Relaxed crystal structures

ZrCo3Ge3 (C2/m), relaxed in r2SCAN:
{"group": "C2/m", "cell": {"a": 8.92, "b": 4.606, "c": 5.89, "beta": 117.98}, "sites": [["Zr", "2a", 0, 0, 0], ["Co", "2c", 0, 0, 0.5], ["Co", "4f", 0.25, 0.25, 0.5], ["Ge", "2d", 0, 0.5, 0.5], ["Ge", "4i", 0.2711, 0, 0.8738]]}

ZrCo3Ge3 (Cmcm), relaxed in r2SCAN:
{"group": "Cmcm", "cell": {"a": 3.763, "b": 14.785, "c": 6.975}, "sites": [["Zr", "4c", 0, 0.9803, 0.25], ["Co", "8f", 0, 0.1808, 0.0517], ["Co", "4c", 0, 0.3324, 0.25], ["Ge", "8f", 0, 0.5847, 0.0325], ["Ge", "4c", 0, 0.74, 0.25]]}

ZrCo3Ge3 (I4/mmm), relaxed in r2SCAN:
{"group": "I4/mmm", "cell": {"a": 3.918, "c": 25.296}, "sites": [["Zr", "4e", 0, 0, 0.3456], ["Co", "4d", 0, 0.5, 0.25], ["Co", "8g", 0, 0.5, 0.056], ["Ge", "2a", 0, 0, 0], ["Ge", "2b", 0, 0, 0.5], ["Ge", "4e", 0, 0, 0.1088], ["Ge", "4e", 0, 0, 0.2041]]}

ZrCo3Ge3 (P21/m), no spin, relaxed in r2SCAN:
{"group": "P2_1/m", "cell": {"a": 7.409, "b": 3.948, "c": 7.627, "beta": 111.16}, "sites": [["Zr", "2e", 0.1048, 0.25, 0.356], ["Co", "2e", 0.3821, 0.25, 0.7913], ["Co", "2e", 0.3992, 0.25, 0.1497], ["Co", "2e", 0.707, 0.25, 0.0617], ["Ge", "2e", 0.1112, 0.25, 0.8936], ["Ge", "2e", 0.6697, 0.25, 0.7303], ["Ge", "2e", 0.7259, 0.25, 0.3789]]}

ZrCo3Ge3 (Fmmm), relaxed in r2SCAN:
{"group": "Fmmm", "cell": {"a": 5.054, "b": 8.777, "c": 34.304}, "sites": [["Zr", "8i", 0, 0, 0.1184], ["Zr", "8i", 0, 0, 0.2093], ["Co", "8i", 0, 0, 0.4444], ["Co", "16j", 0.25, 0.25, 0.0548], ["Co", "8i", 0, 0, 0.3392], ["Co", "16j", 0.25, 0.25, 0.1656], ["Ge", "8h", 0, 0.3351, 0], ["Ge", "8i", 0, 0, 0.0374], ["Ge", "16m", 0, 0.3281, 0.1099], ["Ge", "16m", 0, 0.3412, 0.2187]]}

ZrCo3Ge3 (R-3m), relaxed in r2SCAN:
{"group": "R-3m", "cell": {"a": 5.067, "c": 52.026}, "sites": [["Zr", "6c", 0, 0, 0.0765], ["Zr", "6c", 0, 0, 0.1343], ["Co", "18h", 0.4994, 0.5006, 0.0365], ["Co", "18h", 0.5013, 0.4987, 0.1087], ["Ge", "6c", 0, 0, 0.0244], ["Ge", "6c", 0, 0, 0.3332], ["Ge", "6c", 0, 0, 0.4063], ["Ge", "6c", 0, 0, 0.2608], ["Ge", "6c", 0, 0, 0.4767], ["Ge", "6c", 0, 0, 0.1874]]}

ZrCo3Ge3 (Cmmm), relaxed in r2SCAN:
{"group": "Cmmm", "cell": {"a": 5.058, "b": 8.776, "c": 34.28}, "sites": [["Zr", "4k", 0, 0, 0.045], ["Zr", "4k", 0, 0, 0.2825], ["Zr", "4k", 0, 0, 0.3739], ["Zr", "4l", 0, 0.5, 0.4546], ["Co", "2b", 0.5, 0, 0], ["Co", "4e", 0.25, 0.25, 0], ["Co", "4l", 0, 0.5, 0.1088], ["Co", "8m", 0.25, 0.25, 0.1089], ["Co", "4l", 0, 0.5, 0.2197], ["Co", "8m", 0.25, 0.25, 0.219], ["Co", "4l", 0, 0.5, 0.3247], ["Co", "8m", 0.25, 0.25, 0.3301], ["Co", "2d", 0, 0, 0.5], ["Co", "4f", 0.25, 0.25, 0.5], ["Ge", "8n", 0, 0.3331, 0.0543], ["Ge", "4k", 0, 0, 0.1265], ["Ge", "8n", 0, 0.3341, 0.1641], ["Ge", "4k", 0, 0, 0.2014], ["Ge", "8n", 0, 0.3278, 0.2741], ["Ge", "8n", 0, 0.3421, 0.3829], ["Ge", "8n", 0, 0.1647, 0.4455]]}

ZrCo3Ge3 (C2/m), relaxed in r2SCAN:
{"group": "C2/m", "cell": {"a": 5.048, "b": 8.769, "c": 17.361, "beta": 98.3}, "sites": [["Zr", "4i", 0.12, 0, 0.2367], ["Zr", "4i", 0.2114, 0, 0.4198], ["Co", "4i", 0.5841, 0, 0.1114], ["Co", "8j", 0.2902, 0.2354, 0.11], ["Co", "4i", 0.6615, 0, 0.3213], ["Co", "8j", 0.4177, 0.2506, 0.3314], ["Ge", "4g", 0, 0.3349, 0], ["Ge", "4i", 0.037, 0, 0.0744], ["Ge", "8j", 0.1104, 0.3281, 0.2198], ["Ge", "8j", 0.2196, 0.3413, 0.4374]]}

ZrCo3Ge3 (Fmm2), no spin, relaxed in r2SCAN:
{"group": "Fmm2", "cell": {"a": 5.051, "b": 8.771, "c": 34.481}, "sites": [["Zr", "4a", 0, 0, 0], ["Zr", "4a", 0, 0, 0.2313], ["Zr", "4a", 0, 0, 0.3286], ["Zr", "4a", 0, 0, 0.4237], ["Co", "4a", 0, 0, 0.5564], ["Co", "8b", 0.25, 0.25, 0.0515], ["Co", "4a", 0, 0, 0.6631], ["Co", "8b", 0.25, 0.25, 0.1637], ["Co", "4a", 0, 0, 0.7721], ["Co", "8b", 0.25, 0.25, 0.271], ["Co", "4a", 0, 0, 0.875], ["Co", "8b", 0.25, 0.25, 0.3797], ["Ge", "8c", 0, 0.3412, -0.0029], ["Ge", "4a", 0, 0, 0.0762], ["Ge", "8c", 0, 0.3284, 0.1082], ["Ge", "4a", 0, 0, 0.1486], ["Ge", "8c", 0, 0.3351, 0.2177], ["Ge", "8c", 0, 0.3281, 0.3248], ["Ge", "8c", 0, 0.3392, 0.4322]]}

ZrCo3Ge3 (Pnma), relaxed in r2SCAN:
{"group": "Pnma", "cell": {"a": 6.685, "b": 8.139, "c": 7.186}, "sites": [["Zr", "4c", 0.1993, 0.25, 0.4917], ["Co", "4a", 0, 0, 0], ["Co", "8d", 0.1235, 0.5806, 0.3528], ["Ge", "4c", 0.0787, 0.25, 0.8576], ["Ge", "8d", 0.17, 0.585, 0.6748]]}

ScCo3Ge3 (Pnma), relaxed in r2SCAN:
{"group": "Pnma", "cell": {"a": 6.64, "b": 8.118, "c": 7.2}, "sites": [["Sc", "4c", 0.1976, 0.25, 0.4902], ["Co", "4a", 0, 0, 0], ["Co", "8d", 0.1217, 0.5806, 0.3515], ["Ge", "4c", 0.0775, 0.25, 0.8557], ["Ge", "8d", 0.1733, 0.5857, 0.672]]}

ScCo3Ge3 (C2/m), relaxed in r2SCAN:
{"group": "C2/m", "cell": {"a": 5.061, "b": 8.774, "c": 17.28, "beta": 98.4}, "sites": [["Sc", "4i", 0.1194, 0, 0.2364], ["Sc", "4i", 0.2081, 0, 0.4143], ["Co", "4i", 0.5811, 0, 0.1112], ["Co", "8j", 0.2919, 0.237, 0.1097], ["Co", "4i", 0.6633, 0, 0.3235], ["Co", "8j", 0.4165, 0.2502, 0.3303], ["Ge", "4g", 0, 0.3351, 0], ["Ge", "4i", 0.0368, 0, 0.074], ["Ge", "8j", 0.1108, 0.3299, 0.2202], ["Ge", "8j", 0.2188, 0.3386, 0.4363]]}
